Relaxed structures from a DFT study of these cases:
- a Zn vacancy near the interface of amorphous HfO2 on amorphous InGaZn4O7
- a Zn vacancy with added 2 H near the interface of amorphous HfO2 on amorphous InGaZn4O7

They can include metastable forms and reference structures, such as a clean host or a free molecule. Learned potentials proposed many of the starting structures, and made any amorphous part.

A periodic cell (Ga11H2Hf40In11O157Zn43, charge +4), relaxed in HSE06:
264
Lattice="11 0 0 0 11 0 0 0 26.5684" pbc="T T T"
O 4.419 8.607 0.177
O 0.001 7.079 0.504
O 3.018 6.459 0.64
In 1.498 2.472 0.908
O 6.796 8.954 0.942
O 9.781 9.451 0.856
Zn 7.335 7.071 1.063
Zn 0.237 10.739 1.06
O 6.181 5.496 1.298
Zn 2.885 8.334 1.429
Zn 5.897 1.801 1.492
O 1.352 4.448 1.513
In 8.047 10.487 1.504
O 5.179 10.983 1.499
O 1.883 9.905 1.625
O 10.896 1.531 2.029
Zn 4.428 5.946 1.976
Zn 3.35 0.034 2.212
O 7.833 1.407 2.172
Zn 10.234 7.854 2.16
O 2.63 1.812 2.539
Zn 5.568 9.192 2.519
O 8.91 4.065 2.616
Ga 9.311 2.306 2.716
O 5.399 3.183 2.723
Zn 6.925 4.326 2.68
O 8.474 7.17 2.715
O 4.325 7.777 2.864
Zn 1.49 5.129 3.293
O 0.126 6.5 3.645
O 7.104 9.963 3.61
O 3.466 5.42 3.67
Zn 0.958 1.764 3.778
In 3.708 3.145 3.825
O 10.235 9.134 4.014
O 4.051 10.444 4.015
In 9.071 5.61 4.053
Zn 8.194 8.519 4.239
Zn 5.808 0.112 4.549
O 9.878 1.787 4.473
O 1.698 3.46 4.485
Ga 3.694 7.122 4.501
O 7.132 4.762 4.614
O 2.221 8.323 4.709
Ga 0.421 7.905 4.808
Zn 9.997 10.878 4.797
O 4.949 1.909 5.13
O 1.301 0.313 5.218
Ga 2.745 10.047 5.185
Zn 6.308 3.246 5.425
O 8.22 7.136 5.578
O 9.966 4.847 5.818
O 4.926 7.283 5.893
Zn 0.946 4.476 6.018
Zn 6.53 6.051 6.017
Zn 9.458 2.957 6.055
O 2.165 5.899 6.345
O 9.083 10.596 6.487
O 0.066 7.827 6.606
O 6.08 10.749 6.571
Ga 1.129 1.266 6.81
O 7.705 2.395 6.825
O 5.332 4.408 6.758
Zn 4.551 1.142 6.862
O 3.413 9.844 6.907
O 0.249 2.821 7.026
Zn 5.253 8.928 6.976
Ga 7.677 0.537 7.146
Zn 3.889 5.554 7.09
In 9.328 6.44 7.212
Zn 10.267 9.393 7.453
O 2.741 1.278 7.727
Zn 1.753 7.263 7.674
O 7.405 5.646 7.985
O 0.488 10.916 7.974
In 6.544 3.693 8.377
O 5.207 2.053 8.498
Ga 2.527 10.466 8.52
O 10.505 5.542 8.677
O 3.584 6.706 8.657
O 9.402 8.092 8.709
O 6.122 8.383 8.828
Zn 0.31 3.785 8.864
O 7.638 0.249 9.027
O 1.911 8.713 9.03
Zn 3.377 2.631 9.092
O 2.184 4.093 9.216
Zn 5.7 0.479 9.514
In 6.287 6.433 9.631
Zn 4.107 8.368 9.606
In 7.99 9.234 9.585
O 4.124 10.344 9.606
Ga 0.074 0.659 9.665
O 10.405 2.293 9.801
O 5.168 4.685 9.972
Ga 9.896 6.275 10.22
O 1.746 0.137 10.287
O 7.399 3.406 10.347
In 3.219 5.49 10.359
O 10.09 10.349 10.529
Zn 7.915 1.585 10.627
In 0.739 9.052 10.681
O 8.066 6.466 10.836
O 3.592 2.296 11.052
O 4.473 7.132 11.166
O 0.04 7.263 11.236
O 6.085 1.099 11.351
Zn 5.468 3.108 11.35
O 10.177 4.719 11.418
In 3.596 0.238 11.506
Zn 8.219 4.608 11.631
O 7.767 9.296 11.604
H 6.111 9.547 11.646
Zn 10.395 2.793 11.673
O 5.191 9.633 12.02
Zn 2.292 3.048 12.206
O 2.194 5.073 12.185
Zn 9.131 10.566 12.289
O 8.89 1.586 12.364
O 1.851 9.654 12.467
Zn 8.12 7.622 12.582
Zn 0.27 5.83 12.682
Ga 4.865 7.973 12.746
O 2.346 8.311 12.694
O 0.706 2.245 12.923
Zn 6.246 0.177 13.159
O 5.011 3.997 13.176
O 6.356 7.075 13.443
O 4.135 0.671 13.472
O 8.12 4.396 13.587
O 9.573 6.769 13.625
O 1.663 7.691 13.731
Zn 3.309 4.946 13.781
Ga 8.325 2.553 13.921
O 9.998 9.956 13.908
Zn 6.313 5.126 13.965
O 6.631 1.926 14.121
Zn 0.822 10.675 14.11
O 7.073 9.707 14.206
O 2.791 3.043 14.291
Zn 10.684 8.148 14.428
O 4.358 8.454 14.497
Hf 4.732 2.357 14.676
O 10.987 4.854 14.79
Hf 0.803 2.784 14.914
Zn 3.908 10.458 14.962
O 9.725 2.314 15.113
H 0.554 5.451 15.313
Hf 8.932 5.779 15.427
O 2.141 9.788 15.356
O 3.011 5.776 15.465
Hf 6.231 7.941 15.502
O 0.952 0.944 15.564
Hf 8.495 9.928 15.61
O 8.425 7.834 15.684
O 6.763 5.928 15.788
Hf 2.652 7.784 15.8
O 0.652 7.357 15.996
O 4.825 0.812 16.078
O 4.926 3.795 16.094
O 8.22 4.012 16.266
O 7.866 0.683 16.377
O 10.347 9.601 16.483
O 1.616 3.42 16.74
O 4.663 7.534 16.798
O 6.691 9.451 16.759
Hf 8.966 2.257 17.079
Hf 3.225 4.579 17.14
Hf 1.171 10.581 17.133
O 9.719 6.036 17.325
Hf 6.556 4.515 17.441
Hf 6.094 0.22 17.582
O 2.399 8.844 17.626
Hf 10.502 7.869 17.676
O 10.418 0.953 17.985
O 2.143 0.947 18.121
O 7.319 2.77 18.231
O 10.203 3.5 18.202
O 2.834 6.224 18.246
O 4.812 4.352 18.501
Hf 0.932 2.423 18.562
Hf 4.018 8.016 18.599
O 7.475 5.72 18.749
O 8.805 8.557 18.678
O 4.819 9.955 18.689
O 0.223 9.58 18.809
O 7.604 0.242 18.956
O 5.217 1.559 19.182
O 2.338 3.856 19.177
Hf 9.346 5.055 19.258
O 0.485 7.096 19.358
Hf 9.441 10.547 19.535
O 5.625 7.51 19.799
Hf 4.231 3.267 20.115
Hf 1.839 5.673 20.131
Hf 7.687 7.777 20.184
Hf 7.242 1.941 20.303
Hf 4.401 0.02 20.383
O 8.582 3.634 20.443
O 2.464 10.366 20.443
O 0.671 2.063 20.538
O 2.92 7.617 20.466
Hf 1.138 8.852 20.465
O 9.081 1.148 20.707
O 10.932 4.781 20.653
O 8.971 6.454 20.855
O 3.392 1.67 21.12
O 5.942 3.407 21.095
O 8.609 9.414 21.063
O 10.974 10.425 21.131
O 3.591 5.011 21.156
O 6.183 0.495 21.354
Hf 10.031 2.728 21.602
Hf 4.793 7.43 21.694
Hf 1.634 0.732 21.829
O 4.664 9.505 21.796
O 10.998 8.014 22.063
O 6.749 8.134 22.129
O 1.451 6.004 22.25
Hf 10.216 5.949 22.458
O 7.893 2.481 22.632
O 5.847 5.923 22.593
Hf 9.85 9.818 22.802
Hf 6.355 10.15 22.84
O 10.902 1.247 22.923
Hf 6.619 4.072 22.949
O 1.8 9.7 22.92
O 1.822 3.353 23.034
O 10.342 3.998 23.159
Hf 3.047 4.771 23.151
O 3.585 7.234 23.308
O 8.299 5.494 23.397
O 8.22 10.838 23.427
Hf 1.552 7.718 23.501
O 4.683 3.533 23.644
O 8.874 8.23 23.739
O 2.39 1.041 23.759
Hf 7.139 7.102 24.047
O 5.706 0.595 24.199
O 10.965 6.706 24.427
Hf 0.615 2.494 24.501
O 5.92 8.84 24.507
Hf 7.83 1.48 24.621
O 10.863 9.604 24.629
Hf 4.076 1.945 24.889
O 7.249 3.543 24.92
Zn 9.198 4.132 24.884
O 2.475 5.733 24.858
Hf 1.896 10.452 24.94
O 9.6 2.073 25.057
O 5.637 6.1 25.206
O 2.236 8.452 25.267
Hf 3.975 7.188 25.459
Hf 9.892 8.075 25.623
O 3.686 0.05 25.741
O 2.436 2.912 25.668
O 0.02 4.097 25.735
O 8.202 7.032 25.868
O 0.87 0.848 26.039
Hf 5.551 10.176 26.12
O 7.351 0.27 26.199
Zn 5.97 4.394 26.215
O 5.191 2.587 26.387
Hf 1.16 5.59 26.444
